Relaxed structures from a DFT study of these cases:
- tricarbonyl(2,3-dimethylbutadiene)ruthenium adsorbed on a full inhibitor layer of butanal (bound by butanal → C4H8O*; 0.9 per nm²) on amorphous Si3N4 with 4.3 NH2 and 4.3 NH per nm²
- the reaction Ru(dmbd)(CO)3 → RuC9H10O3(NH2)* (in which the surface's Si-N bond parts, with what it took from the surface in brackets; Ru(dmbd)(CO)3 = tricarbonyl(2,3-dimethylbutadiene)ruthenium) at a full inhibitor layer of butanal (bound by butanal → C4H8O*; 0.9 per nm²) on amorphous Si3N4 with 4.3 NH2 and 4.3 NH per nm²
- the reaction Ru(dmbd)(CO)3 → Ru(dmbd)(CO)2* + CO (Ru(dmbd)(CO)3 = tricarbonyl(2,3-dimethylbutadiene)ruthenium) at a full inhibitor layer of butanal (bound by butanal → C4H8O*; 0.9 per nm²) on amorphous Si3N4 with 4.3 NH2 and 4.3 NH per nm²
- the reaction [C4H8O]* + Ru(dmbd)(CO)3 → [C4H8O]Ru(dmbd)(CO)2* + CO (Ru(dmbd)(CO)3 = tricarbonyl(2,3-dimethylbutadiene)ruthenium) at a full inhibitor layer of butanal (bound by butanal → C4H8O*; 0.9 per nm²) on amorphous Si3N4 with 4.3 NH2 and 4.3 NH per nm²

They can include metastable forms and reference structures, such as a clean host or a free molecule. Learned potentials proposed many of the starting structures, and made any amorphous part.

A slab (C13H46N46O4RuSi31), relaxed in r2SCAN+rVV10 with the first 39 atoms held:
141
Lattice="10.7284 0 0 0.5929 10.8538 0 0 0 27.5" pbc="T T F"
H 2.188 4.547 6
H 5.754 2.33 6.18
H 10.494 4.261 6.169
H 3.997 7.335 6.398
H 6.981 8.052 6.417
H 3.483 2.948 6.589
H 6.258 10.457 6.727
H 5.228 4.859 6.786
Si 1.007 4.577 6.898
H 1.956 8.568 7.009
H 10.335 1.802 7.178
N 3.734 6.919 7.282
Si 5.192 1.868 7.478
N 3.711 2.662 7.536
N 8.811 6.255 7.483
H 2.967 10.382 7.474
N 5.474 0.144 7.553
H 8.732 0.884 7.605
H 11.187 8.916 7.608
N 0.959 6.191 7.706
Si 7.428 7.49 7.714
N 8.138 0.096 7.828
Si 4.791 5.75 7.882
Si 2.231 7.385 7.867
N 10.335 8.554 8.019
N 1.193 3.546 8.275
Si 10.277 6.88 8.401
N 3.258 10.443 8.433
Si 10.619 2.415 8.501
N 6.178 6.616 8.522
Si 6.697 0.455 8.707
N 6.376 2.136 8.839
Si 2.889 3.427 8.774
Si 9.291 9.658 8.783
Si 8.696 4.95 8.914
N 7.897 8.588 8.904
N 9.094 3.269 8.985
N 3.942 4.813 9.137
N 2.371 7.853 9.543
Si 2.241 0.799 9.614
N 0.528 1.117 9.589
Si 3.467 9.266 9.635
Si 7.502 3.027 9.83
N 9.793 5.99 9.791
N 7.274 4.739 9.889
N 3.065 2.264 10.004
N 4.981 8.671 9.961
Si 6.633 8.938 10.012
Si 6.396 6.182 10.203
N 7.133 10.543 10.321
N 9.728 10.458 10.337
Si 3.891 5.096 10.821
N 3.357 10.556 10.823
Si 10.568 0.223 11.009
Si 1.966 7.096 11.124
N 6.908 7.61 11.114
N 4.984 6.276 11.21
N 2.281 5.364 11.307
N 7.82 2.445 11.435
Si 10.027 5.78 11.449
Si 8.441 10.33 11.478
Si 3.654 2.47 11.626
N 4.637 3.805 11.583
Si 4.78 7.95 11.571
N 10.505 4.146 11.79
N 0.387 7.082 11.818
N 3.093 8.022 12.066
N 0.885 9.697 12.078
N 4.765 1.286 12.204
N 8.866 8.828 12.231
Si 4.388 10.737 12.246
N 10.533 1.411 12.271
Si 9.458 2.785 12.255
H 5.115 4.035 12.449
Si 1.414 4.268 12.397
Si 6.483 1.77 12.511
N 8.682 6.04 12.478
Si 7.846 7.513 12.527
N 2.241 2.75 12.616
Si 10.492 8.506 12.585
N 5.255 9.306 12.578
N 7.418 0.384 12.877
Si 2.321 9.323 12.971
H 8.527 5.349 13.201
N 2.414 0.043 13.327
Si 1.305 1.414 13.271
H 5.811 9.183 13.417
H 7.864 10.645 13.683
N 6.263 2.907 13.766
N 9.077 3.206 13.903
N 1.191 4.853 14.021
N 7.027 7.672 14.047
H 7.071 3.397 14.13
H 0.685 5.728 14.108
O 10.378 8.311 14.238
H 9.828 3.761 14.307
H 6.306 6.999 14.274
H 5.494 2.828 14.408
H 2.233 7.5 14.384
N 1.988 8.482 14.447
H 8.897 2.412 14.507
H 2.019 4.89 14.599
O 4.27 5.591 14.551
H 7.696 7.708 14.81
N 0.822 1.565 14.916
C 0.735 8.674 15.109
H 0.455 2.448 15.238
H 0.626 9.744 15.338
H 3.568 2.172 15.497
C 4.761 5.213 15.52
H 1.51 1.216 15.567
H 5.043 1.199 15.627
H 7.03 1.563 16.139
H 0.703 6.792 16.109
C 4.238 1.663 16.194
O 8.419 5.34 16.278
C 0.617 7.853 16.38
H 3.661 0.85 16.649
C 7.34 5.083 16.567
H 10.336 7.984 16.782
H 2.657 8.118 16.995
C 7.123 1.696 17.217
Ru 5.566 4.652 17.152
C 4.712 2.581 17.28
H 8.105 2.12 17.428
H 2.854 3.655 17.369
C 1.658 8.207 17.433
H 7.088 0.707 17.686
H 1.542 9.26 17.714
C 6.042 2.568 17.79
C 3.811 3.54 17.868
C 5.229 6.242 18.154
H 1.725 6.275 18.412
C 1.551 7.324 18.669
O 5.021 7.167 18.795
C 6.319 3.486 18.862
H 3.756 3.643 18.946
H 0.556 7.392 19.117
H 7.358 3.583 19.157
H 2.283 7.603 19.428
H 5.616 3.588 19.679

A slab (C13H46N46O4RuSi31), relaxed in r2SCAN+rVV10 with the first 39 atoms held:
141
Lattice="10.7284 0 0 0.5929 10.8538 0 0 0 27.5" pbc="T T F"
H 2.188 4.547 6
H 5.754 2.33 6.18
H 10.494 4.261 6.169
H 3.997 7.335 6.398
H 6.981 8.052 6.417
H 3.483 2.948 6.589
H 6.258 10.457 6.727
H 5.228 4.859 6.786
Si 1.007 4.577 6.898
H 1.956 8.568 7.009
H 10.335 1.802 7.178
N 3.734 6.919 7.282
Si 5.192 1.868 7.478
N 3.711 2.662 7.536
N 8.811 6.255 7.483
H 2.967 10.382 7.474
N 5.474 0.144 7.553
H 8.732 0.884 7.605
H 11.187 8.916 7.608
N 0.959 6.191 7.706
Si 7.428 7.49 7.714
N 8.138 0.096 7.828
Si 4.791 5.75 7.882
Si 2.231 7.385 7.867
N 10.335 8.554 8.019
N 1.193 3.546 8.275
Si 10.277 6.88 8.401
N 3.258 10.443 8.433
Si 10.619 2.415 8.501
N 6.178 6.616 8.522
Si 6.697 0.455 8.707
N 6.376 2.136 8.839
Si 2.889 3.427 8.774
Si 9.291 9.658 8.783
Si 8.696 4.95 8.914
N 7.897 8.588 8.904
N 9.094 3.269 8.985
N 3.942 4.813 9.137
N 2.371 7.853 9.543
Si 2.239 0.799 9.615
N 0.526 1.119 9.596
Si 3.466 9.265 9.632
Si 7.501 3.029 9.832
N 9.796 5.988 9.79
N 7.272 4.74 9.885
N 3.067 2.262 10.002
N 4.978 8.67 9.964
Si 6.632 8.934 10.011
Si 6.395 6.181 10.202
N 7.132 10.54 10.32
N 9.728 10.453 10.34
Si 3.891 5.095 10.822
N 3.354 10.552 10.821
Si 10.562 0.228 11.018
Si 1.964 7.095 11.125
N 6.916 7.603 11.103
N 4.983 6.277 11.214
N 2.278 5.364 11.298
N 7.812 2.461 11.445
Si 10.031 5.775 11.447
Si 8.437 10.326 11.476
Si 3.654 2.467 11.625
N 4.632 3.807 11.592
Si 4.772 7.95 11.572
N 10.512 4.144 11.79
N 11.113 7.084 11.817
N 3.087 8.019 12.08
N 0.881 9.7 12.089
N 4.771 1.281 12.191
N 8.856 8.827 12.241
Si 4.394 10.734 12.234
N 10.521 1.411 12.286
Si 9.456 2.796 12.266
Si 1.423 4.267 12.399
Si 6.482 1.774 12.518
H 5.093 4.024 12.472
N 8.683 6.033 12.469
Si 7.842 7.501 12.52
N 2.239 2.741 12.608
Si 10.486 8.505 12.584
N 5.265 9.303 12.569
N 7.429 0.389 12.87
Si 2.317 9.327 12.984
H 8.525 5.333 13.184
N 2.425 0.043 13.323
Si 1.305 1.412 13.273
H 5.77 9.163 13.438
H 7.91 10.65 13.68
N 6.226 2.887 13.795
N 9.073 3.252 13.903
N 1.234 4.87 14.011
N 7.006 7.623 14.037
H 0.795 5.776 14.119
H 7.025 3.377 14.174
O 10.373 8.308 14.235
H 9.838 3.788 14.307
H 6.349 6.885 14.264
H 2.225 7.52 14.421
H 8.807 2.506 14.535
H 5.53 2.649 14.486
N 1.981 8.504 14.474
H 2.004 4.759 14.656
H 7.677 7.699 14.795
N 0.824 1.539 14.914
H 5.82 0.071 15.024
C 0.713 8.693 15.116
H 0.205 2.285 15.188
H 0.596 9.764 15.331
H 4.614 10.769 15.251
H 1.585 1.473 15.576
C 5.589 10.833 15.723
O 3.467 3.771 16.108
H 0.712 6.822 16.146
C 0.566 7.882 16.391
H 7.916 9.728 16.415
C 4.005 2.872 16.579
H 3.237 10.825 16.65
H 10.258 7.98 16.732
O 7.783 2.245 16.923
C 5.872 10.117 16.935
H 7.018 8.322 16.983
C 6.695 1.952 17.142
H 2.549 8.228 17.131
C 7.172 9.395 17.139
Ru 4.886 1.398 17.412
C 1.52 8.303 17.497
C 3.111 0.109 17.619
H 1.357 9.362 17.721
C 4.868 10.186 17.945
H 7.579 9.527 18.141
H 2.41 0.286 18.428
H 1.536 6.416 18.568
C 1.347 7.475 18.762
C 4.81 2.043 19.21
H 11.057 7.559 19.152
H 4.671 8.486 19.204
C 5.014 9.523 19.28
H 2.03 7.797 19.551
H 6.042 9.507 19.64
H 4.392 10.017 20.025
O 4.745 2.399 20.298

A slab (C13H46N46O4RuSi31), relaxed in r2SCAN+rVV10 with the first 39 atoms held:
141
Lattice="10.7284 0 0 0.5929 10.8538 0 0 0 27.5" pbc="T T F"
H 2.188 4.547 6
H 5.754 2.33 6.18
H 10.494 4.261 6.169
H 3.997 7.335 6.398
H 6.981 8.052 6.417
H 3.483 2.948 6.589
H 6.258 10.457 6.727
H 5.228 4.859 6.786
Si 1.007 4.577 6.898
H 1.956 8.568 7.009
H 10.335 1.802 7.178
N 3.734 6.919 7.282
Si 5.192 1.868 7.478
N 3.711 2.662 7.536
N 8.811 6.255 7.483
H 2.967 10.382 7.474
N 5.474 0.144 7.553
H 8.732 0.884 7.605
H 11.187 8.916 7.608
N 0.959 6.191 7.706
Si 7.428 7.49 7.714
N 8.138 0.096 7.828
Si 4.791 5.75 7.882
Si 2.231 7.385 7.867
N 10.335 8.554 8.019
N 1.193 3.546 8.275
Si 10.277 6.88 8.401
N 3.258 10.443 8.433
Si 10.619 2.415 8.501
N 6.178 6.616 8.522
Si 6.697 0.455 8.707
N 6.376 2.136 8.839
Si 2.889 3.427 8.774
Si 9.291 9.658 8.783
Si 8.696 4.95 8.914
N 7.897 8.588 8.904
N 9.094 3.269 8.985
N 3.942 4.813 9.137
N 2.371 7.853 9.543
Si 2.238 0.798 9.614
N 0.526 1.118 9.594
Si 3.467 9.264 9.632
Si 7.5 3.029 9.834
N 9.795 5.99 9.791
N 7.273 4.74 9.886
N 3.067 2.262 10.001
N 4.98 8.67 9.959
Si 6.633 8.937 10.011
Si 6.397 6.183 10.203
N 7.132 10.541 10.321
N 9.724 10.453 10.341
Si 3.891 5.098 10.821
N 3.354 10.552 10.821
Si 10.559 0.229 11.015
Si 1.964 7.095 11.122
N 6.915 7.609 11.109
N 4.986 6.277 11.213
N 2.278 5.366 11.296
N 7.809 2.462 11.448
Si 10.029 5.78 11.45
Si 8.436 10.327 11.482
Si 3.652 2.47 11.624
N 4.631 3.809 11.592
Si 4.778 7.951 11.568
N 10.509 4.148 11.794
N 11.114 7.086 11.821
N 3.093 8.02 12.065
N 0.882 9.702 12.083
N 4.768 1.286 12.192
Si 4.394 10.739 12.233
N 10.517 1.415 12.279
Si 9.452 2.798 12.263
N 8.861 8.83 12.253
Si 1.421 4.27 12.398
Si 6.478 1.774 12.527
H 5.093 4.029 12.47
N 8.681 6.037 12.473
Si 7.843 7.506 12.527
N 2.235 2.744 12.603
Si 10.492 8.507 12.594
N 5.26 9.307 12.569
N 7.419 0.388 12.875
Si 2.326 9.33 12.962
H 8.521 5.335 13.185
N 2.423 0.049 13.321
Si 1.301 1.417 13.269
H 5.777 9.168 13.431
H 7.879 10.653 13.685
N 6.221 2.876 13.81
N 9.065 3.248 13.903
N 1.241 4.87 14.015
N 7.006 7.638 14.042
H 0.812 5.78 14.128
H 7.006 3.377 14.201
O 10.4 8.308 14.248
H 9.829 3.786 14.306
H 6.363 6.897 14.294
H 2.255 7.519 14.399
N 2.008 8.501 14.448
H 8.82 2.485 14.523
H 5.473 2.697 14.462
H 2.016 4.751 14.652
H 7.662 7.774 14.804
N 0.806 1.559 14.904
C 0.757 8.702 15.108
H 4.747 10.637 15.125
H 0.226 2.34 15.165
H 0.639 9.777 15.309
H 6.539 10.792 15.463
H 1.549 1.451 15.581
C 5.541 10.64 15.863
O 3.544 3.55 15.966
H 3.02 10.509 16.004
H 0.795 6.854 16.177
C 0.664 7.921 16.404
H 9.26 7.833 16.495
C 3.79 2.596 16.558
H 1.51 8.222 17.031
C 5.451 9.812 17.033
C 10.086 8.134 17.147
C 3.152 10.571 17.079
H 6.628 8.045 17.192
H 7.566 9.534 17.187
H 9.957 9.206 17.337
Ru 4.272 1.039 17.549
C 6.648 9.078 17.555
H 2.227 10.673 17.639
C 4.186 9.783 17.689
C 6.053 1.569 17.989
O 7.143 1.854 18.203
H 10.12 6.289 18.285
C 10.02 7.364 18.458
H 6.688 9.045 18.643
H 3.683 7.973 18.69
C 3.939 9.006 18.946
H 9.075 7.531 18.978
H 10.827 7.665 19.131
C 3.557 1.548 19.247
H 3.094 9.424 19.493
H 4.801 8.978 19.611
O 3.096 1.825 20.259

A slab (C4H36N46OSi31), relaxed in r2SCAN+rVV10 with the first 39 atoms held:
118
Lattice="10.7284 0 0 0.5929 10.8538 0 0 0 27.5" pbc="T T F"
H 2.188 4.547 6
H 5.754 2.33 6.18
H 10.494 4.261 6.169
H 3.997 7.335 6.398
H 6.981 8.052 6.417
H 3.483 2.948 6.589
H 6.258 10.457 6.727
H 5.228 4.859 6.786
Si 1.007 4.577 6.898
H 1.956 8.568 7.009
H 10.335 1.802 7.178
N 3.734 6.919 7.282
Si 5.192 1.868 7.478
N 3.711 2.662 7.536
N 8.811 6.255 7.483
H 2.967 10.382 7.474
N 5.474 0.144 7.553
H 8.732 0.884 7.605
H 11.187 8.916 7.608
N 0.959 6.191 7.706
Si 7.428 7.49 7.714
N 8.138 0.096 7.828
Si 4.791 5.75 7.882
Si 2.231 7.385 7.867
N 10.335 8.554 8.019
N 1.193 3.546 8.275
Si 10.277 6.88 8.401
N 3.258 10.443 8.433
Si 10.619 2.415 8.501
N 6.178 6.616 8.522
Si 6.697 0.455 8.707
N 6.376 2.136 8.839
Si 2.889 3.427 8.774
Si 9.291 9.658 8.783
Si 8.696 4.95 8.914
N 7.897 8.588 8.904
N 9.094 3.269 8.985
N 3.942 4.813 9.137
N 2.371 7.853 9.543
Si 2.238 0.797 9.614
N 0.525 1.119 9.598
Si 3.467 9.265 9.633
Si 7.499 3.029 9.833
N 9.8 5.983 9.793
N 7.273 4.74 9.885
N 3.064 2.263 10.001
N 4.98 8.67 9.959
Si 6.633 8.935 10.012
Si 6.396 6.183 10.203
N 7.131 10.541 10.32
N 9.722 10.456 10.342
Si 3.889 5.103 10.818
N 3.355 10.552 10.82
Si 10.558 0.226 11.016
Si 1.964 7.099 11.122
N 6.916 7.606 11.107
N 4.985 6.278 11.213
N 2.273 5.37 11.278
N 7.807 2.463 11.449
Si 10.034 5.775 11.455
Si 8.433 10.326 11.482
Si 3.654 2.471 11.619
N 4.631 3.812 11.586
Si 4.776 7.953 11.569
N 10.522 4.146 11.821
N 0.388 7.083 11.824
N 3.091 8.025 12.065
N 0.88 9.702 12.084
N 4.766 1.285 12.185
N 8.858 8.827 12.245
Si 4.39 10.739 12.237
N 10.514 1.41 12.287
Si 9.449 2.802 12.265
Si 1.448 4.296 12.411
Si 6.472 1.773 12.521
H 5.079 4.043 12.467
N 8.681 6.032 12.472
Si 7.843 7.502 12.526
N 2.246 2.753 12.611
Si 10.489 8.505 12.588
N 5.261 9.309 12.57
N 7.413 0.387 12.877
Si 2.324 9.33 12.969
Si 1.307 1.432 13.248
H 8.55 5.339 13.201
N 2.416 0.056 13.316
H 5.774 9.169 13.433
H 7.84 10.647 13.679
N 6.201 2.852 13.819
N 9.018 3.234 13.899
N 1.462 5.01 13.99
N 7.004 7.635 14.037
H 6.92 3.455 14.187
H 0.797 5.753 14.164
O 10.383 8.317 14.245
H 6.325 6.92 14.271
H 8.599 2.483 14.436
H 5.395 2.74 14.41
H 9.841 3.551 14.402
H 2.212 7.511 14.406
N 1.989 8.502 14.448
H 1.447 4.339 14.748
H 7.653 7.731 14.81
N 0.808 1.783 14.868
H 10.614 1.459 15.121
C 0.736 8.732 15.093
H 0.63 9.817 15.255
H 1.468 1.475 15.572
H 0.771 6.941 16.245
C 0.615 8.013 16.422
H 10.318 8.129 16.785
H 2.617 8.438 17.054
C 1.606 8.521 17.46
H 1.432 9.59 17.628
H 1.694 6.703 18.637
C 1.501 7.769 18.78
H 0.502 7.867 19.211
H 2.218 8.141 19.513

A slab (C12H46N46O3RuSi31), relaxed in r2SCAN+rVV10 with the first 39 atoms held:
139
Lattice="10.7284 0 0 0.5929 10.8538 0 0 0 27.5" pbc="T T F"
H 2.188 4.547 6
H 5.754 2.33 6.18
H 10.494 4.261 6.169
H 3.997 7.335 6.398
H 6.981 8.052 6.417
H 3.483 2.948 6.589
H 6.258 10.457 6.727
H 5.228 4.859 6.786
Si 1.007 4.577 6.898
H 1.956 8.568 7.009
H 10.335 1.802 7.178
N 3.734 6.919 7.282
Si 5.192 1.868 7.478
N 3.711 2.662 7.536
N 8.811 6.255 7.483
H 2.967 10.382 7.474
N 5.474 0.144 7.553
H 8.732 0.884 7.605
H 11.187 8.916 7.608
N 0.959 6.191 7.706
Si 7.428 7.49 7.714
N 8.138 0.096 7.828
Si 4.791 5.75 7.882
Si 2.231 7.385 7.867
N 10.335 8.554 8.019
N 1.193 3.546 8.275
Si 10.277 6.88 8.401
N 3.258 10.443 8.433
Si 10.619 2.415 8.501
N 6.178 6.616 8.522
Si 6.697 0.455 8.707
N 6.376 2.136 8.839
Si 2.889 3.427 8.774
Si 9.291 9.658 8.783
Si 8.696 4.95 8.914
N 7.897 8.588 8.904
N 9.094 3.269 8.985
N 3.942 4.813 9.137
N 2.371 7.853 9.543
Si 2.242 0.799 9.615
N 0.531 1.128 9.604
Si 3.466 9.265 9.636
Si 7.496 3.031 9.83
N 9.797 5.983 9.793
N 7.27 4.74 9.883
N 3.077 2.266 10.001
N 4.98 8.669 9.962
Si 6.631 8.935 10.014
Si 6.397 6.185 10.206
N 7.132 10.542 10.319
N 9.727 10.466 10.334
Si 3.883 5.107 10.809
N 3.359 10.557 10.818
Si 10.562 0.228 11.021
Si 1.963 7.102 11.123
N 6.909 7.609 11.116
N 4.982 6.277 11.215
N 2.272 5.37 11.272
N 7.786 2.461 11.449
Si 10.029 5.775 11.456
Si 8.442 10.319 11.473
Si 3.648 2.473 11.622
N 4.636 3.82 11.61
Si 4.776 7.955 11.576
N 10.519 4.145 11.822
N 0.388 7.079 11.822
N 3.09 8.027 12.067
N 0.883 9.698 12.077
N 4.758 1.284 12.184
N 8.868 8.822 12.221
Si 4.373 10.735 12.248
N 10.504 1.408 12.296
Si 9.444 2.805 12.276
Si 1.447 4.299 12.411
Si 6.468 1.73 12.495
H 4.947 4.171 12.504
N 8.665 6.025 12.464
Si 7.848 7.508 12.533
N 2.246 2.755 12.605
Si 10.493 8.504 12.587
N 5.254 9.313 12.577
N 7.41 0.37 12.871
Si 2.313 9.324 12.987
H 8.598 5.373 13.239
N 2.397 0.057 13.318
Si 1.297 1.446 13.261
H 5.788 9.178 13.43
H 7.869 10.639 13.685
N 6.226 2.752 13.935
N 8.982 3.265 13.89
H 6.807 3.591 13.902
H 5.253 3.021 14.035
N 1.497 5.019 13.979
H 0.868 5.797 14.143
N 7.047 7.688 14.053
O 10.372 8.315 14.23
H 8.583 2.505 14.44
H 9.817 3.555 14.393
H 6.396 6.984 14.375
H 2.248 7.5 14.415
N 1.98 8.478 14.454
H 1.429 4.355 14.741
N 0.804 1.896 14.844
H 7.703 7.9 14.798
H 4.872 0.529 15.094
C 0.724 8.664 15.116
H 10.742 1.395 15.232
H 0.61 9.729 15.359
H 1.566 1.878 15.515
H 4.675 4.18 15.616
C 7.851 0.804 15.922
O 9.146 10.741 16.007
Ru 6.558 2.183 16.086
H 0.687 6.777 16.106
C 5.025 0.789 16.154
H 3.073 10.597 16.299
C 0.571 7.835 16.376
C 4.927 3.531 16.478
C 3.785 1.388 16.746
H 10.271 7.959 16.729
H 5.899 10.723 16.675
H 2.313 4.334 16.81
C 3.723 2.724 16.879
C 2.746 0.386 17.146
H 2.573 8.101 17.104
H 5.171 4.241 17.282
H 1.834 0.838 17.54
C 2.575 3.493 17.462
C 1.55 8.195 17.482
H 1.677 2.9 17.637
H 1.418 9.249 17.748
C 6.698 2.085 17.908
H 3.736 10.578 17.924
H 2.87 3.938 18.418
H 1.502 6.268 18.474
C 1.363 7.324 18.717
O 6.763 2.04 19.057
H 11.087 7.439 19.13
H 2.078 7.582 19.5

A slab (C13H46N46O4RuSi31), relaxed in r2SCAN+rVV10 with the first 39 atoms held:
141
Lattice="10.7284 0 0 0.5929 10.8538 0 0 0 27.5" pbc="T T F"
H 2.188 4.547 6
H 5.754 2.33 6.18
H 10.494 4.261 6.169
H 3.997 7.335 6.398
H 6.981 8.052 6.417
H 3.483 2.948 6.589
H 6.258 10.457 6.727
H 5.228 4.859 6.786
Si 1.007 4.577 6.898
H 1.956 8.568 7.009
H 10.335 1.802 7.178
N 3.734 6.919 7.282
Si 5.192 1.868 7.478
N 3.711 2.662 7.536
N 8.811 6.255 7.483
H 2.967 10.382 7.474
N 5.474 0.144 7.553
H 8.732 0.884 7.605
H 11.187 8.916 7.608
N 0.959 6.191 7.706
Si 7.428 7.49 7.714
N 8.138 0.096 7.828
Si 4.791 5.75 7.882
Si 2.231 7.385 7.867
N 10.335 8.554 8.019
N 1.193 3.546 8.275
Si 10.277 6.88 8.401
N 3.258 10.443 8.433
Si 10.619 2.415 8.501
N 6.178 6.616 8.522
Si 6.697 0.455 8.707
N 6.376 2.136 8.839
Si 2.889 3.427 8.774
Si 9.291 9.658 8.783
Si 8.696 4.95 8.914
N 7.897 8.588 8.904
N 9.094 3.269 8.985
N 3.942 4.813 9.137
N 2.371 7.853 9.543
Si 2.243 0.806 9.608
N 0.531 1.132 9.599
Si 3.453 9.267 9.642
Si 7.489 3.038 9.836
N 9.808 5.975 9.793
N 7.281 4.754 9.906
N 4.973 8.691 9.946
N 3.074 2.264 9.998
Si 6.615 8.95 9.986
Si 6.374 6.193 10.209
N 7.143 10.544 10.314
N 9.743 10.471 10.315
Si 3.899 5.074 10.821
N 3.321 10.561 10.824
Si 10.585 0.207 11.003
Si 1.993 7.091 11.137
N 4.955 6.284 11.178
N 6.823 7.662 11.16
N 2.286 5.353 11.296
Si 8.465 10.27 11.44
N 7.801 2.464 11.464
Si 10.016 5.784 11.466
Si 3.68 2.481 11.615
N 4.673 3.797 11.581
Si 4.834 7.959 11.581
N 10.485 4.136 11.834
N 0.408 7.054 11.84
N 3.125 8.041 12.073
N 8.9 8.76 12.124
N 0.887 9.68 12.057
N 4.762 1.261 12.16
Si 9.46 2.758 12.2
N 10.516 1.387 12.292
Si 4.339 10.742 12.251
H 5.237 4.131 12.398
Si 1.429 4.287 12.413
Si 6.463 1.684 12.517
N 8.677 6.047 12.502
N 2.248 2.757 12.584
Si 7.831 7.518 12.551
Si 10.505 8.486 12.572
N 5.22 9.323 12.648
H 8.054 5.271 12.745
N 7.355 0.262 12.826
H 6.175 9.597 12.851
Si 2.31 9.311 12.981
N 2.372 0.052 13.328
Si 1.331 1.452 13.257
N 6.318 4.595 13.639
H 8.112 10.722 13.741
O 6.402 2.396 13.996
N 9.123 3.031 13.996
N 1.27 4.875 14.022
N 6.988 7.552 14.03
H 6.164 5.512 14.053
H 9.01 4.018 14.223
H 0.678 5.684 14.165
O 10.335 8.366 14.218
H 6.229 8.176 14.253
H 8.294 2.552 14.361
H 9.986 2.66 14.5
C 6.194 3.664 14.52
H 2.233 7.55 14.533
N 1.937 8.515 14.452
H 2.108 4.973 14.583
N 0.792 1.901 14.854
H 7.514 7.29 14.854
C 0.682 8.781 15.079
H 1.323 2.67 15.248
H 0.581 9.871 15.193
H 0.764 1.145 15.53
H 5.218 1.101 15.994
O 3.442 5.545 16.207
H 3.603 1.859 16.321
H 0.507 7.03 16.273
H 7.154 1.283 16.39
C 4.362 4.852 16.378
C 0.527 8.115 16.429
C 4.665 1.852 16.549
Ru 5.84 3.715 16.544
H 2.331 10.39 16.652
C 7.023 5.148 16.818
H 10.274 8.391 16.828
O 7.771 6.032 16.901
C 7.297 2.144 17.04
H 2.568 8.005 17.099
H 8.341 2.384 17.227
C 1.637 8.481 17.413
C 1.869 9.983 17.556
H 0.933 10.518 17.749
C 5.024 2.166 17.909
C 6.411 2.328 18.171
H 1.384 8.052 18.386
H 2.549 10.198 18.382
H 3.017 2.612 18.499
C 3.97 2.351 18.961
H 7.914 3.182 19.43
H 3.82 1.413 19.508
C 6.951 2.681 19.525
H 4.221 3.123 19.686
H 7.11 1.771 20.114
H 6.285 3.331 20.091
